Relaxed structures from a DFT study of an O vacancy holding one H in amorphous InGaZnO4 of low density (4.75 g/cm³)

They can include metastable forms and reference structures, such as a clean host or a free molecule. Learned potentials proposed many of the starting structures, and made any amorphous part.

A periodic cell (Ga24HIn24O95Zn24, charge +1), relaxed in r2SCAN:
168
Lattice="13.7735 0 0 0 13.7735 0 0 0 13.7735" pbc="T T T"
O 3.471 9.845 0.038
O 11.888 10.528 0.021
O 0.843 12.27 0.143
Ga 13.217 1.59 0.196
O 8.652 8.415 0.218
O 12.019 0.198 0.328
O 2.58 7.021 0.313
O 8.635 2.111 0.437
O 5.726 7.744 0.382
Ga 2.633 5.171 0.648
O 9.817 5.315 0.597
Ga 1.839 10.776 0.588
O 5.125 2.738 0.673
In 10.652 8.894 0.74
Zn 12.587 12.15 0.762
Ga 7.471 7.085 0.896
Zn 4.735 0.907 0.996
O 6.811 10.778 1.05
O 2.951 0.268 1.173
Zn 6.933 12.633 1.235
O 12.357 4.856 1.309
O 7.189 5.258 1.4
In 4.058 7.66 1.651
O 13.374 2.105 1.944
O 4.058 5.34 1.902
Zn 5.545 4.091 1.97
O 8.659 13.24 2.046
O 1.519 4.591 2.083
Ga 10.87 5.683 2.068
Ga 13.605 3.92 2.296
O 11.087 7.469 2.305
O 2.171 11.27 2.323
O 6.093 0.355 2.425
In 8.032 1.423 2.352
Zn 7.789 9.824 2.362
O 9.896 9.972 2.403
O 11.927 12.52 2.599
O 7.612 7.877 2.664
O 4.779 9.441 2.791
Zn 12.647 0.485 2.962
In 10.026 11.968 3.027
In 2.255 13.487 2.99
O 7.012 3.105 3.088
Zn 8.06 4.791 3.136
Ga 3.603 10.751 3.29
O 9.98 4.818 3.468
O 3.182 7.381 3.509
Zn 10.103 8.375 3.577
In 2.646 5.396 3.657
Ga 5.082 0.21 3.944
O 3.598 1.29 3.869
O 3.977 12.474 3.927
O 0.499 13.742 3.9
O 13.031 4.211 4.001
O 8.09 10.872 4.083
O 9.266 1.99 4.243
Ga 7.512 7.395 4.447
In 11.167 3.46 4.505
O 6.928 5.701 4.521
O 11.944 1.369 4.682
O 3.95 4.076 4.656
In 4.438 8.528 4.702
Zn 7.607 2.641 4.94
Zn 7.792 12.582 4.854
O 9.713 12.888 4.988
O 9.115 8.065 5.098
O 3.263 10.187 5.07
O 6.37 0.008 5.233
Ga 3.226 2.478 5.242
Ga 10.303 0.779 5.296
O 1.477 5.752 5.37
O 1.413 2.577 5.554
O 6.5 8.62 5.558
In 0.31 0.785 5.766
In 5.418 4.939 5.85
In 8.294 9.841 5.906
Zn 3.114 11.869 5.906
In 0.198 4.263 5.965
O 4.446 7.015 6.095
O 6.535 3.228 6.235
O 11.916 3.867 6.422
O 1.867 13.275 6.426
Zn 2.679 6.462 6.616
O 4.009 1.665 6.702
O 7.32 11.678 6.85
O 10.161 1.588 6.981
Ga 6.048 13.057 6.976
O 4.314 12.647 7.296
Zn 5.686 2.132 7.529
In 5.856 7.768 7.471
Ga 3.082 0.305 7.565
O 13.254 1.498 7.554
Ga 11.691 2.49 7.63
O 3.658 4.854 7.623
O 9.517 9.938 7.57
O 6.191 5.609 7.67
O 6.824 0.595 7.957
Zn 8.646 1.097 8.047
O 0.7 4.286 8.139
O 2.21 7.143 8.38
O 7.697 7.662 8.383
In 8.712 11.609 8.457
Zn 0.861 2.26 8.772
O 4.934 9.037 8.823
Ga 2.174 5.23 8.855
O 2.315 1.059 9.025
Ga 7.492 5.916 8.951
O 9.488 13.325 9.044
Ga 4.921 4.717 9.079
Zn 9.032 8.784 9.116
O 5.743 3.058 9.218
O 12.645 6.865 9.198
O 11.574 3.248 9.32
O 8.971 5.112 9.486
Zn 3.438 8.169 9.628
In 0.574 7.9 9.74
In 13.12 4.849 9.817
O 8.537 1.961 9.9
O 8.034 10.366 9.934
H 4.488 13.356 10.023
Zn 9.802 3.468 10.119
O 3.357 4.532 10.123
O 6.033 5.836 10.157
In 6.055 10.036 10.236
Ga 6.735 2.19 10.458
O 1.195 5.909 10.51
Zn 3.43 0.756 10.562
O 0.3 2.934 10.562
O 2.031 9.093 10.576
Ga 9.381 0.364 10.659
O 9.538 7.788 10.761
Zn 12.42 2.114 10.957
In 11.604 7.484 10.989
O 12.981 9.076 10.967
O 6.394 0.538 11.141
O 11.029 0.934 11.183
Zn 9.046 5.816 11.288
O 11.901 5.457 11.406
O 3.684 7.174 11.397
Ga 2.799 5.465 11.615
O 3.594 2.244 11.813
O 6.399 8.674 11.785
O 5.458 11.255 11.773
Ga 5.11 13.079 11.853
Zn 1.713 2.785 11.972
O 9.602 4.023 12.01
In 5.645 6.616 12.09
Zn 8.294 8.348 12.133
O 3.238 13.219 12.141
O 6.687 3.064 12.161
O 8.865 13.762 12.368
In 2.411 8.477 12.548
Ga 4.855 3.224 12.695
O 7.654 6.197 12.669
O 4.411 5.018 12.756
Ga 12.943 9.414 12.782
Zn 7.271 0.987 12.909
O 1.828 4.51 12.91
O 0.929 1.293 12.978
O 12.033 2.647 12.99
O 11.788 7.921 13.079
In 10.39 1.112 13.244
In 11.407 4.624 13.176
Ga 2.016 13.634 13.405
In 8.137 4.158 13.542
In 5.59 9.907 13.454
O 0.835 9.425 13.564
O 5.871 13.538 13.591

A periodic cell (Ga24HIn24O95Zn24, charge +1), relaxed in HSE06:
168
Lattice="13.7735 0 0 0 13.7735 0 0 0 13.7735" pbc="T T T"
O 3.463 9.882 0.005
O 11.881 10.522 0.017
O 0.842 12.27 0.131
Ga 13.198 1.591 0.201
O 8.671 8.4 0.231
O 12.005 0.201 0.317
O 2.585 7.045 0.328
O 8.648 2.113 0.437
O 5.72 7.751 0.388
O 5.101 2.73 0.647
O 9.833 5.286 0.596
Ga 1.828 10.778 0.581
Ga 2.592 5.2 0.669
In 10.662 8.892 0.75
Zn 12.576 12.152 0.753
Ga 7.461 7.097 0.899
Zn 4.728 0.897 0.99
O 6.801 10.766 1.054
O 2.937 0.261 1.195
Zn 6.934 12.625 1.223
O 12.362 4.857 1.304
O 7.201 5.264 1.376
In 4.074 7.627 1.664
O 13.364 2.113 1.941
Zn 5.545 4.091 1.921
O 4.041 5.328 1.889
O 1.501 4.615 2.1
Ga 10.877 5.678 2.063
O 8.652 13.234 2.055
In 8.03 1.417 2.342
Ga 13.596 3.923 2.304
O 11.086 7.462 2.305
O 2.133 11.262 2.323
O 6.084 0.349 2.426
Zn 7.804 9.826 2.367
O 9.92 9.983 2.409
O 11.926 12.535 2.593
O 7.593 7.88 2.666
O 4.727 9.435 2.791
Zn 12.649 0.497 2.991
O 7.015 3.105 3.049
In 10.037 11.981 3.023
In 2.247 13.487 3.006
Zn 8.063 4.79 3.118
Ga 3.55 10.734 3.298
O 9.995 4.801 3.458
O 3.225 7.344 3.523
Zn 10.153 8.404 3.595
In 2.638 5.388 3.671
Ga 5.07 0.174 3.937
O 3.598 1.269 3.9
O 3.941 12.456 3.925
O 0.506 13.763 3.929
O 13.043 4.216 4.011
O 8.11 10.852 4.1
O 9.215 1.971 4.237
Ga 7.526 7.397 4.444
In 11.185 3.479 4.511
O 6.94 5.705 4.516
O 11.906 1.407 4.662
O 3.929 4.082 4.68
In 4.445 8.533 4.7
Zn 7.563 2.651 4.91
Zn 7.811 12.564 4.869
O 9.727 12.896 4.972
O 9.127 8.063 5.089
O 3.246 10.165 5.079
O 6.348 13.722 5.222
Ga 10.28 0.799 5.281
Ga 3.232 2.471 5.261
O 1.475 5.752 5.377
O 1.417 2.575 5.577
O 6.509 8.616 5.556
In 0.342 0.778 5.797
In 5.416 4.961 5.832
In 8.307 9.824 5.909
Zn 3.11 11.838 5.938
In 0.21 4.264 5.975
O 4.449 7.043 6.103
O 6.49 3.236 6.205
O 11.932 3.865 6.423
O 1.864 13.251 6.455
Zn 2.678 6.484 6.62
O 3.994 1.659 6.729
O 7.337 11.671 6.864
O 10.164 1.585 6.978
Ga 6.053 13.042 6.976
O 4.322 12.634 7.308
O 13.251 1.49 7.55
Zn 5.686 2.142 7.526
In 5.861 7.779 7.471
Ga 3.087 0.284 7.58
Ga 11.693 2.487 7.623
O 3.655 4.887 7.631
O 6.188 5.624 7.643
O 9.534 9.936 7.558
O 6.827 0.602 7.92
Zn 8.654 1.083 8.058
O 0.708 4.289 8.15
O 7.716 7.657 8.335
O 2.193 7.16 8.384
In 8.73 11.588 8.453
Zn 0.86 2.254 8.784
O 4.959 9.028 8.847
Ga 2.177 5.246 8.862
Ga 7.497 5.919 8.908
O 2.302 1.029 9.03
Ga 4.927 4.734 9.07
Zn 9.043 8.766 9.104
O 9.471 13.303 9.054
O 5.769 3.084 9.212
O 12.65 6.853 9.219
O 11.579 3.242 9.315
O 8.959 5.11 9.463
Zn 3.425 8.192 9.626
In 0.568 7.895 9.748
In 13.138 4.847 9.829
O 8.543 1.952 9.904
O 8.031 10.349 9.909
Zn 9.797 3.476 10.099
O 3.372 4.56 10.117
O 6.043 5.874 10.121
H 4.486 13.321 10.058
In 6.068 10.031 10.256
Ga 6.739 2.197 10.453
O 1.209 5.913 10.511
Zn 3.398 0.747 10.581
O 0.294 2.933 10.568
O 2.012 9.085 10.587
Ga 9.386 0.356 10.659
O 9.555 7.78 10.763
Zn 12.408 2.112 10.955
In 11.613 7.47 11.004
O 12.969 9.065 10.966
O 6.38 0.552 11.131
O 11.029 0.915 11.187
Zn 9.031 5.819 11.263
O 11.946 5.457 11.43
O 3.692 7.199 11.412
Ga 2.832 5.481 11.616
O 3.587 2.267 11.794
O 6.412 8.685 11.806
O 5.465 11.249 11.777
Ga 5.108 13.072 11.845
Zn 1.707 2.799 11.994
O 9.606 4.046 11.992
In 5.661 6.627 12.062
Zn 8.309 8.34 12.146
O 6.697 3.061 12.161
O 3.24 13.239 12.169
O 8.861 13.766 12.363
In 2.417 8.492 12.554
Ga 4.856 3.232 12.676
O 4.454 5.03 12.713
O 7.655 6.205 12.654
Ga 12.939 9.414 12.778
Zn 7.263 0.993 12.892
O 1.861 4.534 12.911
O 0.926 1.308 13.008
O 12.012 2.64 12.993
O 11.784 7.931 13.081
In 10.383 1.1 13.237
In 11.41 4.614 13.174
Ga 2.007 13.641 13.421
In 8.155 4.163 13.529
In 5.578 9.91 13.463
O 0.831 9.425 13.555
O 5.876 13.538 13.582
